Relaxed crystal structures

WTe4O5F20 (P-1), relaxed in r2SCAN+rVV10:
{"group": "P-1", "cell": {"a": 9.379, "b": 9.805, "c": 10.08, "alpha": 76.52, "beta": 87.13, "gamma": 83.18}, "sites": [["W", "2i", 0.2354, 0.4069, 0.1204], ["Te", "2i", 0.1764, 0.1838, 0.895], ["Te", "2i", 0.2217, 0.128, 0.4154], ["Te", "2i", 0.2806, 0.6377, 0.3395], ["Te", "2i", 0.3257, 0.6871, 0.8291], ["O", "2i", 0.0577, 0.4312, 0.1464], ["O", "2i", 0.2566, 0.532, 0.9435], ["O", "2i", 0.2555, 0.258, 0.0263], ["O", "2i", 0.2936, 0.2751, 0.2835], ["O", "2i", 0.3061, 0.5503, 0.1916], ["F", "2i", -0.004, 0.2711, 0.9261], ["F", "2i", 0.095, 0.5905, 0.3688], ["F", "2i", 0.1053, 0.0922, 0.2882], ["F", "2i", 0.0769, 0.253, 0.4633], ["F", "2i", 0.0995, 0.1078, 0.7679], ["F", "2i", 0.1559, 0.7379, 0.7403], ["F", "2i", 0.2155, 0.8069, 0.2264], ["F", "2i", 0.151, 0.9848, 0.5434], ["F", "2i", 0.2105, 0.3388, 0.759], ["F", "2i", 0.1373, 0.0287, 0.0274], ["F", "2i", 0.2547, 0.7249, 0.4831], ["F", "2i", 0.4001, 0.5786, 0.7109], ["F", "2i", 0.3448, 0.4722, 0.4603], ["F", "2i", 0.2712, 0.801, 0.948], ["F", "2i", 0.3647, 0.0003, 0.3699], ["F", "2i", 0.3376, 0.1597, 0.5443], ["F", "2i", 0.3536, 0.0947, 0.8612], ["F", "2i", 0.4021, 0.8378, 0.7163], ["F", "2i", 0.4647, 0.6871, 0.3141], ["F", "2i", 0.496, 0.3582, 0.0806]]}

Na2WTe4O12 (C2/c), relaxed in r2SCAN+rVV10:
{"group": "C2/c", "cell": {"a": 17.352, "b": 5.668, "c": 11.14, "beta": 105.03}, "sites": [["Na", "8f", 0.2136, 0.2381, 0.2714], ["W", "4e", 0, 0.3354, 0.25], ["Te", "8f", 0.0952, 0.2108, 0.5965], ["Te", "8f", 0.1558, 0.3172, 0.9385], ["O", "8f", 0.013, 0.3782, 0.6349], ["O", "8f", 0.0238, 0.1373, 0.1418], ["O", "8f", 0.1091, 0.3958, 0.3404], ["O", "8f", 0.1595, 0.1424, 0.7556], ["O", "8f", 0.1637, 0.4891, 0.594], ["O", "8f", 0.2433, 0.0724, 0.0716]]}

W3TeO12 (P1), relaxed in r2SCAN+rVV10:
{"group": "P1", "cell": {"a": 5.068, "b": 5.285, "c": 7.321, "alpha": 86.8, "beta": 90, "gamma": 90}, "sites": [["W", "1a", 0, 0, 0], ["W", "1a", 0.0061, 0.0464, 0.4998], ["W", "1a", 0.4923, 0.5003, 0.025], ["Te", "1a", 0.4987, 0.5454, 0.5247], ["O", "1a", 0.1031, 0.0454, 0.2665], ["O", "1a", 0.1932, 0.3388, 0.9724], ["O", "1a", 0.1993, 0.7475, 0.5762], ["O", "1a", 0.297, 0.2446, 0.5752], ["O", "1a", 0.3066, 0.8391, 0.9692], ["O", "1a", 0.3955, 0.5444, 0.2722], ["O", "1a", 0.6065, 0.5394, 0.7744], ["O", "1a", 0.6991, 0.2313, 0.0733], ["O", "1a", 0.7019, 0.8423, 0.4672], ["O", "1a", 0.797, 0.3419, 0.4684], ["O", "1a", 0.8036, 0.7311, 0.0721], ["O", "1a", 0.8942, 0.0376, 0.768]]}

Bi2W3O10(TeO3)2 (C2/c), relaxed in r2SCAN+rVV10:
{"group": "C2/c", "cell": {"a": 21.217, "b": 5.536, "c": 12.805, "beta": 123.94}, "sites": [["Bi", "8f", 0.22, 0.1809, 0.3404], ["W", "4e", 0, 0.3579, 0.25], ["W", "8f", 0.1272, 0.1467, 0.9648], ["Te", "8f", 0.0931, 0.3013, 0.6536], ["O", "8f", 0.042, 0.3459, 0.877], ["O", "8f", 0.046, 0.1516, 0.377], ["O", "8f", 0.0868, 0.4165, 0.2424], ["O", "8f", 0.1181, 0.1091, 0.7929], ["O", "8f", 0.1248, 0.065, 0.0996], ["O", "8f", 0.1962, 0.375, 0.0296], ["O", "8f", 0.1939, 0.3915, 0.7209], ["O", "8f", 0.1945, 0.1147, 0.4913]]}

BaWTeO5F2 (P21/c), relaxed in r2SCAN+rVV10:
{"group": "P2_1/c", "cell": {"a": 5.406, "b": 9.806, "c": 12.291, "beta": 114.73}, "sites": [["Ba", "4e", 0.0789, 0.0447, 0.3367], ["W", "4e", 0.3879, 0.2349, 0.6415], ["Te", "4e", 0.4231, 0.6118, 0.5712], ["O", "4e", 0.2611, 0.7323, 0.7682], ["O", "4e", 0.2936, 0.0939, 0.151], ["O", "4e", 0.2897, 0.1645, 0.7601], ["O", "4e", 0.2857, 0.5136, 0.4091], ["O", "4e", 0.4099, 0.2523, 0.9863], ["F", "4e", 0.0062, 0.6745, 0.9698], ["F", "4e", 0.407, 0.0267, 0.6013]]}
